Relaxed structures: R-3m GeSb2Te4(0001) on Fd-3m Si(111)

7 cells of GeSb2Te4(0001) on 9 of Si(111), with [5-4-10] along [10-1]; the film is strained by +2.2% and +2.2% in the plane and −2.6% along its normal. The learned potential PET-MAD placed the film on the substrate, for up to three pairs of terminations. DFT then relaxed up to 6 Å on each side of the interface, with the rest of the substrate held and the rest of the film rigid, and the same atoms of each slab alone.

The interface (14 Ge, 9 H, 28 Sb, 144 Si and 56 Te atoms), relaxed in r2SCAN+rVV10:
251
Lattice="11.5209 0 0 -5.7604 9.9774 0 0 0 64" pbc="T T F"
H 0.012 0.006 6.686
H 3.852 0.006 6.686
H 7.692 0.006 6.686
H -1.909 3.332 6.686
H 1.932 3.332 6.686
H 5.772 3.332 6.686
H -3.829 6.657 6.686
H 0.012 6.657 6.686
H 3.852 6.657 6.686
Si 0.009 0.004 8.18
Si 3.849 0.004 8.18
Si 7.689 0.004 8.18
Si -1.911 3.33 8.18
Si 1.929 3.33 8.18
Si 5.769 3.33 8.18
Si -3.832 6.656 8.18
Si 0.009 6.656 8.18
Si 3.849 6.656 8.18
Si 1.928 1.111 8.936
Si 5.768 1.111 8.936
Si 9.608 1.111 8.936
Si 0.008 4.437 8.936
Si 3.848 4.437 8.936
Si 7.688 4.437 8.936
Si -1.912 7.763 8.936
Si 1.928 7.763 8.936
Si 5.768 7.763 8.936
Si 1.929 1.112 11.285
Si 5.77 1.112 11.285
Si 9.61 1.112 11.285
Si 0.009 4.438 11.285
Si 3.85 4.438 11.285
Si 7.69 4.438 11.285
Si -1.911 7.764 11.285
Si 1.929 7.764 11.285
Si 5.77 7.764 11.285
Si 0.01 2.22 12.065
Si 3.85 2.22 12.065
Si 7.69 2.22 12.065
Si -1.91 5.546 12.065
Si 1.93 5.546 12.065
Si 5.77 5.546 12.065
Si -3.831 8.872 12.065
Si 0.01 8.872 12.065
Si 3.85 8.872 12.065
Si 0 2.217 14.412
Si 3.84 2.217 14.412
Si 7.681 2.217 14.412
Si -1.92 5.543 14.412
Si 1.92 5.543 14.412
Si 5.76 5.543 14.412
Si -3.84 8.869 14.412
Si 0 8.869 14.412
Si 3.84 8.869 14.412
Si 0 0 15.195
Si 3.84 0 15.195
Si 7.681 0 15.195
Si -1.92 3.326 15.195
Si 1.92 3.326 15.195
Si 5.76 3.326 15.195
Si -3.84 6.652 15.195
Si 0 6.652 15.195
Si 3.84 6.652 15.195
Si 0 0 17.547
Si 3.84 0 17.547
Si 7.681 0 17.547
Si -1.92 3.326 17.547
Si 1.92 3.326 17.547
Si 5.76 3.326 17.547
Si -3.84 6.652 17.547
Si 0 6.652 17.547
Si 3.84 6.652 17.547
Si 1.92 1.109 18.331
Si 5.76 1.109 18.331
Si 9.601 1.109 18.331
Si 0 4.434 18.331
Si 3.84 4.434 18.331
Si 7.681 4.434 18.331
Si -1.92 7.76 18.331
Si 1.92 7.76 18.331
Si 5.76 7.76 18.331
Si 1.92 1.109 20.683
Si 5.76 1.109 20.683
Si 9.601 1.109 20.683
Si 0 4.434 20.683
Si 3.84 4.434 20.683
Si 7.681 4.434 20.683
Si -1.92 7.76 20.683
Si 1.92 7.76 20.683
Si 5.76 7.76 20.683
Si 0 2.217 21.467
Si 3.84 2.217 21.467
Si 7.681 2.217 21.467
Si -1.92 5.543 21.467
Si 1.92 5.543 21.467
Si 5.76 5.543 21.467
Si -3.84 8.869 21.467
Si 0 8.869 21.467
Si 3.84 8.869 21.467
Si 0 2.217 23.818
Si 3.84 2.217 23.818
Si 7.681 2.217 23.818
Si -1.92 5.543 23.818
Si 1.92 5.543 23.818
Si 5.76 5.543 23.818
Si -3.84 8.869 23.818
Si 0 8.869 23.818
Si 3.84 8.869 23.818
Si 0 0 24.602
Si 3.84 0 24.602
Si 7.681 0 24.602
Si -1.92 3.326 24.602
Si 1.92 3.326 24.602
Si 5.76 3.326 24.602
Si -3.84 6.652 24.602
Si 0 6.652 24.602
Si 3.84 6.652 24.602
Si 5.756 9.975 26.94
Si 7.688 0.024 26.959
Si 1.94 3.302 26.958
Si 5.76 3.322 26.964
Si -1.912 3.359 26.957
Si 0 6.65 26.968
Si 3.806 6.639 26.957
Si 7.65 6.644 26.958
Si -1.898 9.949 26.958
Si 1.935 1.068 27.705
Si 9.621 1.145 27.711
Si 5.713 7.761 27.709
Si 5.763 1.106 27.762
Si 0.037 4.43 27.754
Si 3.839 4.426 27.763
Si 7.674 4.437 27.761
Si -1.943 7.726 27.754
Si 1.903 7.79 27.755
Si 1.991 1.062 30.048
Si 5.686 7.712 30.049
Si 5.773 1.178 30.122
Si 9.595 1.2 30.055
Si 0.056 4.404 30.132
Si 3.9 4.391 30.122
Si 7.61 4.407 30.117
Si -1.977 7.723 30.132
Si 1.914 7.821 30.135
Si 0.097 2.164 30.828
Si -1.925 5.463 30.802
Si 1.987 5.577 30.804
Si -3.934 8.81 30.828
Si -0.072 8.906 30.801
Si 3.835 8.979 30.823
Si 3.833 2.193 30.982
Si 7.696 2.229 31.002
Si 5.745 5.558 31.003
Te 6.783 7.656 33.248
Te 9.045 0.243 33.25
Te 1.52 2.005 33.263
Te 5.779 3.3 33.316
Te -1.77 4.792 33.342
Te 2.484 6.001 33.349
Te -0.677 9.08 33.353
Sb 0.022 6.625 35.038
Sb 6.655 1.028 35.08
Sb -0.76 2.296 35.07
Sb 3.378 3.701 35.075
Sb 7.326 5.211 35.068
Sb 4.194 8.114 35.061
Sb -3.326 9.501 35.06
Te 0.039 -0.001 36.902
Te 0.755 4.217 36.939
Te -2.451 7.193 36.929
Te 1.746 8.475 36.918
Te 4.137 1.435 37.064
Te 8.204 2.825 37.063
Te 4.98 5.659 37.072
Ge 9.066 0.459 38.657
Ge 1.66 1.884 38.657
Ge 5.774 3.31 38.657
Ge -1.632 4.735 38.657
Ge 2.483 6.16 38.657
Ge 6.597 7.586 38.657
Ge -0.809 9.011 38.657
Te 6.6 0.93 40.316
Te -0.806 2.356 40.316
Te 3.308 3.781 40.316
Te 7.423 5.207 40.316
Te 0.016 6.632 40.316
Te 4.131 8.057 40.316
Te -3.275 9.483 40.316
Sb 4.127 1.409 42.282
Sb 8.241 2.834 42.282
Sb 0.835 4.259 42.282
Sb 4.949 5.685 42.282
Sb -2.457 7.11 42.282
Sb 1.658 8.536 42.282
Sb -5.748 9.961 42.282
Te 9.067 0.456 43.933
Te 1.661 1.882 43.933
Te 5.776 3.307 43.933
Te -1.631 4.732 43.933
Te 2.484 6.158 43.933
Te 6.599 7.583 43.933
Te -0.808 9.008 43.933
Te 6.603 0.928 46.77
Te -0.804 2.353 46.77
Te 3.311 3.778 46.77
Te 7.426 5.204 46.77
Te 0.019 6.629 46.77
Te 4.134 8.054 46.77
Te -3.272 9.48 46.77
Sb 4.132 1.408 48.425
Sb 8.247 2.833 48.425
Sb 0.84 4.259 48.425
Sb 4.955 5.684 48.425
Sb -2.451 7.11 48.425
Sb 1.663 8.535 48.425
Sb -5.743 9.96 48.425
Te 9.07 0.454 50.392
Te 1.664 1.879 50.392
Te 5.779 3.304 50.392
Te -1.628 4.729 50.392
Te 2.487 6.155 50.392
Te 6.601 7.58 50.392
Te -0.805 9.005 50.392
Ge 6.597 0.934 52.053
Ge -0.809 2.359 52.053
Ge 3.305 3.785 52.053
Ge 7.42 5.21 52.053
Ge 0.014 6.636 52.053
Ge 4.128 8.061 52.053
Ge -3.278 9.486 52.053
Te 4.133 1.407 53.682
Te 8.248 2.832 53.682
Te 0.841 4.257 53.682
Te 4.956 5.683 53.682
Te -2.45 7.108 53.682
Te 1.664 8.533 53.682
Te -5.742 9.959 53.682
Sb 9.07 0.461 55.657
Sb 1.664 1.886 55.657
Sb 5.778 3.312 55.657
Sb -1.628 4.737 55.657
Sb 2.487 6.162 55.657
Sb 6.601 7.588 55.657
Sb -0.805 9.013 55.657
Te 6.602 0.93 57.312
Te -0.805 2.355 57.312
Te 3.31 3.781 57.312
Te 7.424 5.206 57.312
Te 0.018 6.631 57.312
Te 4.133 8.057 57.312
Te -3.273 9.482 57.312

The strained slab of R-3m GeSb2Te4(0001) alone (14 Ge, 28 Sb and 56 Te atoms), relaxed in r2SCAN+rVV10:
98
Lattice="11.5209 0 0 -5.7604 9.9774 0 0 0 38.4" pbc="T T F"
Te 9.078 0.451 7.244
Te 1.671 1.876 7.244
Te 5.786 3.301 7.244
Te -1.62 4.727 7.244
Te 2.494 6.152 7.244
Te 6.609 7.577 7.244
Te -0.798 9.003 7.244
Sb 6.605 0.93 8.899
Sb -0.801 2.356 8.899
Sb 3.314 3.781 8.899
Sb 7.428 5.206 8.899
Sb 0.022 6.631 8.899
Sb 4.137 8.057 8.899
Sb -3.269 9.482 8.899
Te 4.137 1.403 10.871
Te 8.252 2.828 10.871
Te 0.846 4.254 10.871
Te 4.96 5.679 10.871
Te -2.446 7.104 10.871
Te 1.669 8.53 10.871
Te -5.738 9.955 10.871
Ge 9.071 0.455 12.5
Ge 1.664 1.88 12.5
Ge 5.779 3.305 12.5
Ge -1.627 4.731 12.5
Ge 2.487 6.156 12.5
Ge 6.602 7.581 12.5
Ge -0.804 9.007 12.5
Te 6.604 0.926 14.159
Te -0.802 2.352 14.159
Te 3.313 3.777 14.159
Te 7.427 5.202 14.159
Te 0.021 6.628 14.159
Te 4.136 8.053 14.159
Te -3.271 9.478 14.159
Sb 4.131 1.405 16.125
Sb 8.246 2.83 16.125
Sb 0.84 4.255 16.125
Sb 4.954 5.681 16.125
Sb -2.452 7.106 16.125
Sb 1.663 8.531 16.125
Sb -5.744 9.957 16.125
Te 9.072 0.452 17.776
Te 1.666 1.877 17.776
Te 5.78 3.303 17.776
Te -1.626 4.728 17.776
Te 2.489 6.153 17.776
Te 6.603 7.579 17.776
Te -0.803 9.004 17.776
Te 6.607 0.923 20.613
Te -0.799 2.349 20.613
Te 3.316 3.774 20.613
Te 7.43 5.199 20.613
Te 0.024 6.625 20.613
Te 4.139 8.05 20.613
Te -3.268 9.476 20.613
Sb 4.137 1.404 22.268
Sb 8.251 2.829 22.268
Sb 0.845 4.255 22.268
Sb 4.96 5.68 22.268
Sb -2.447 7.105 22.268
Sb 1.668 8.53 22.268
Sb -5.738 9.956 22.268
Te 9.075 0.449 24.235
Te 1.669 1.875 24.235
Te 5.783 3.3 24.235
Te -1.623 4.725 24.235
Te 2.492 6.151 24.235
Te 6.606 7.576 24.235
Te -0.8 9.001 24.235
Ge 6.602 0.93 25.896
Ge -0.804 2.355 25.896
Ge 3.31 3.78 25.896
Ge 7.425 5.206 25.896
Ge 0.019 6.631 25.896
Ge 4.133 8.056 25.896
Ge -3.273 9.482 25.896
Te 4.138 1.402 27.525
Te 8.252 2.828 27.525
Te 0.846 4.253 27.525
Te 4.961 5.679 27.525
Te -2.446 7.104 27.525
Te 1.669 8.529 27.525
Te -5.737 9.954 27.525
Sb 9.075 0.457 29.5
Sb 1.668 1.882 29.5
Sb 5.783 3.307 29.5
Sb -1.623 4.733 29.5
Sb 2.491 6.158 29.5
Sb 6.606 7.583 29.5
Sb -0.8 9.009 29.5
Te 6.606 0.926 31.156
Te -0.8 2.351 31.156
Te 3.315 3.776 31.156
Te 7.429 5.202 31.156
Te 0.023 6.627 31.156
Te 4.138 8.052 31.156
Te -3.269 9.478 31.156
